Relaxed structures: P63/mmc WS2(0001) on Fm-3m Rb2O(111)

9 cells of WS2(0001) on 4 of Rb2O(111), with [2-1-10] along [10-1]; the film is strained by −0.2% and −0.2% in the plane and +0.6% along its normal. The learned potential PET-MAD placed the film on the substrate, for up to three pairs of terminations. DFT then relaxed up to 6 Å on each side of the interface, with the rest of the substrate held and the rest of the film rigid, and the same atoms of each slab alone.

The interface (20 O, 40 Rb, 72 S and 36 W atoms), relaxed in r2SCAN+rVV10:
168
Lattice="9.4834 0 0 -4.7417 8.2129 0 0 0 56" pbc="T T F"
Rb 2.376 1.365 6.65
Rb 7.118 1.365 6.65
Rb 0.005 5.471 6.65
Rb 4.747 5.471 6.65
O -0.007 2.737 7.819
O 4.735 2.737 7.819
O -2.378 6.844 7.819
O 2.364 6.844 7.819
Rb -2.368 4.105 8.767
Rb 2.374 4.105 8.767
Rb -4.739 8.211 8.767
Rb 0.003 8.211 8.767
Rb 0 2.737 10.732
Rb 4.742 2.737 10.732
Rb -2.371 6.843 10.732
Rb 2.371 6.843 10.732
O 0 0 11.713
O 4.742 0 11.713
O -2.371 4.106 11.713
O 2.371 4.106 11.713
Rb 2.371 1.369 12.681
Rb 7.113 1.369 12.681
Rb 0 5.475 12.681
Rb 4.742 5.475 12.681
Rb 0 0 14.617
Rb 4.742 0 14.617
Rb -2.371 4.106 14.617
Rb 2.371 4.106 14.617
O 2.371 1.369 15.585
O 7.113 1.369 15.585
O 0 5.475 15.585
O 4.742 5.475 15.585
Rb 0 2.738 16.553
Rb 4.742 2.738 16.553
Rb -2.371 6.844 16.553
Rb 2.371 6.844 16.553
Rb 2.371 1.369 18.489
Rb 7.113 1.369 18.489
Rb 0 5.475 18.489
Rb 4.742 5.475 18.489
O 0 2.738 19.457
O 4.742 2.738 19.457
O -2.371 6.844 19.457
O 2.371 6.844 19.457
Rb 2.371 4.113 20.449
Rb 4.769 0.014 20.453
Rb 9.459 0.013 20.452
Rb 7.113 4.082 20.454
Rb -2.367 6.854 22.339
Rb 0.02 2.745 22.458
Rb 4.724 2.747 22.458
Rb 2.374 6.839 22.474
O 4.729 0 23.267
O -2.367 4.126 23.263
O 2.373 4.113 23.252
O -4.718 8.21 23.265
Rb 2.373 1.279 24.493
Rb 7.113 1.393 24.537
Rb -0.085 5.521 24.473
Rb 4.835 5.524 24.472
S -0.769 2.371 27.613
S 2.386 2.381 27.641
S 5.54 2.371 27.615
S -2.356 5.108 27.615
S 0.817 5.1 27.643
S 3.955 5.1 27.643
S -3.935 7.841 27.615
S -0.777 7.841 27.615
S 2.386 7.835 27.616
W 0.804 1.453 29.192
W 3.967 1.452 29.192
W 7.127 1.456 29.181
W -0.779 4.193 29.192
W 2.386 4.193 29.212
W 5.55 4.194 29.193
W -2.356 6.931 29.191
W 0.803 6.934 29.194
W 3.968 6.933 29.194
S -0.779 2.365 30.756
S 2.386 2.361 30.769
S 5.551 2.366 30.756
S -2.356 5.107 30.762
S 0.799 5.109 30.769
S 3.973 5.109 30.77
S -3.935 7.843 30.763
S -0.777 7.843 30.763
S 2.386 7.849 30.758
S 0.805 1.457 33.871
S 3.966 1.457 33.871
S 7.128 1.457 33.871
S -0.775 4.194 33.871
S 2.386 4.194 33.871
S 5.547 4.194 33.871
S -2.356 6.932 33.871
S 0.805 6.932 33.871
S 3.966 6.932 33.871
W -0.775 2.369 35.436
W 2.386 2.369 35.436
W 5.547 2.369 35.436
W -2.356 5.107 35.436
W 0.805 5.107 35.436
W 3.966 5.107 35.436
W -3.937 7.845 35.436
W -0.775 7.845 35.436
W 2.386 7.845 35.436
S 0.805 1.457 37.001
S 3.966 1.457 37.001
S 7.128 1.457 37.001
S -0.775 4.194 37.001
S 2.386 4.194 37.001
S 5.547 4.194 37.001
S -2.356 6.932 37.001
S 0.805 6.932 37.001
S 3.966 6.932 37.001
S -0.776 2.369 40.117
S 2.385 2.369 40.117
S 5.546 2.369 40.117
S -2.357 5.106 40.117
S 0.804 5.106 40.117
S 3.965 5.106 40.117
S -3.937 7.844 40.117
S -0.776 7.844 40.117
S 2.385 7.844 40.117
W 0.804 1.456 41.682
W 3.965 1.456 41.682
W 7.126 1.456 41.682
W -0.776 4.194 41.682
W 2.385 4.194 41.682
W 5.546 4.194 41.682
W -2.357 6.931 41.682
W 0.804 6.931 41.682
W 3.965 6.931 41.682
S -0.776 2.369 43.246
S 2.385 2.369 43.246
S 5.546 2.369 43.246
S -2.357 5.107 43.246
S 0.804 5.107 43.246
S 3.966 5.107 43.246
S -3.937 7.844 43.246
S -0.776 7.844 43.246
S 2.385 7.844 43.246
S 0.803 1.455 46.299
S 3.964 1.455 46.299
S 7.125 1.455 46.299
S -0.778 4.193 46.299
S 2.383 4.193 46.299
S 5.545 4.193 46.299
S -2.358 6.931 46.299
S 0.803 6.931 46.299
S 3.964 6.931 46.299
W -0.778 2.367 47.863
W 2.383 2.367 47.863
W 5.544 2.367 47.863
W -2.359 5.104 47.863
W 0.802 5.104 47.863
W 3.964 5.104 47.863
W -3.939 7.842 47.863
W -0.778 7.842 47.863
W 2.383 7.842 47.863
S 0.804 1.454 49.426
S 3.965 1.454 49.426
S 7.127 1.454 49.426
S -0.776 4.192 49.426
S 2.385 4.192 49.426
S 5.546 4.192 49.426
S -2.357 6.93 49.426
S 0.804 6.93 49.426
S 3.965 6.93 49.426

The strained slab of P63/mmc WS2(0001) alone (72 S and 36 W atoms), relaxed in r2SCAN+rVV10:
108
Lattice="9.4834 0 0 -4.7417 8.2129 0 0 0 35.84" pbc="T T F"
S -0.775 2.377 7.053
S 2.386 2.376 7.053
S 5.547 2.377 7.053
S -2.356 5.113 7.053
S 0.805 5.115 7.053
S 3.966 5.114 7.053
S -3.937 7.851 7.052
S -0.776 7.852 7.053
S 2.386 7.852 7.052
W 0.804 1.463 8.616
W 3.966 1.463 8.616
W 7.127 1.463 8.616
W -0.776 4.201 8.616
W 2.385 4.201 8.616
W 5.546 4.201 8.616
W -2.357 6.938 8.616
W 0.805 6.939 8.616
W 3.966 6.939 8.617
S -0.776 2.377 10.181
S 2.385 2.377 10.181
S 5.546 2.377 10.181
S -2.356 5.114 10.18
S 0.805 5.115 10.181
S 3.965 5.114 10.181
S -3.937 7.852 10.181
S -0.776 7.852 10.181
S 2.385 7.852 10.181
S 0.802 1.46 13.233
S 3.963 1.46 13.233
S 7.125 1.46 13.233
S -0.778 4.198 13.233
S 2.383 4.198 13.233
S 5.544 4.198 13.233
S -2.359 6.936 13.233
S 0.802 6.936 13.233
S 3.963 6.936 13.233
W -0.778 2.373 14.797
W 2.383 2.373 14.797
W 5.544 2.373 14.797
W -2.359 5.111 14.797
W 0.802 5.111 14.797
W 3.964 5.111 14.797
W -3.939 7.848 14.797
W -0.778 7.848 14.797
W 2.383 7.848 14.797
S 0.802 1.46 16.362
S 3.963 1.46 16.362
S 7.125 1.46 16.362
S -0.778 4.198 16.362
S 2.383 4.198 16.362
S 5.544 4.198 16.362
S -2.359 6.936 16.362
S 0.802 6.936 16.362
S 3.964 6.936 16.362
S -0.779 2.372 19.479
S 2.382 2.372 19.479
S 5.543 2.372 19.479
S -2.36 5.11 19.479
S 0.801 5.11 19.479
S 3.963 5.11 19.479
S -3.94 7.848 19.479
S -0.779 7.848 19.479
S 2.382 7.848 19.479
W 0.801 1.46 21.043
W 3.963 1.46 21.043
W 7.124 1.46 21.043
W -0.779 4.197 21.043
W 2.382 4.197 21.043
W 5.543 4.197 21.043
W -2.36 6.935 21.043
W 0.801 6.935 21.043
W 3.963 6.935 21.043
S -0.779 2.372 22.608
S 2.382 2.372 22.608
S 5.543 2.372 22.608
S -2.36 5.11 22.608
S 0.801 5.11 22.608
S 3.963 5.11 22.608
S -3.94 7.848 22.608
S -0.779 7.848 22.608
S 2.382 7.848 22.608
S 0.8 1.459 25.66
S 3.961 1.459 25.66
S 7.122 1.459 25.66
S -0.78 4.197 25.66
S 2.381 4.197 25.66
S 5.542 4.197 25.66
S -2.361 6.934 25.66
S 0.8 6.934 25.66
S 3.961 6.934 25.66
W -0.781 2.37 27.224
W 2.38 2.37 27.224
W 5.541 2.37 27.224
W -2.362 5.108 27.224
W 0.799 5.108 27.224
W 3.961 5.108 27.224
W -3.942 7.845 27.224
W -0.781 7.845 27.224
W 2.38 7.845 27.224
S 0.801 1.458 28.788
S 3.962 1.458 28.788
S 7.124 1.458 28.788
S -0.779 4.196 28.788
S 2.382 4.196 28.788
S 5.543 4.196 28.788
S -2.36 6.933 28.788
S 0.801 6.933 28.788
S 3.962 6.933 28.788
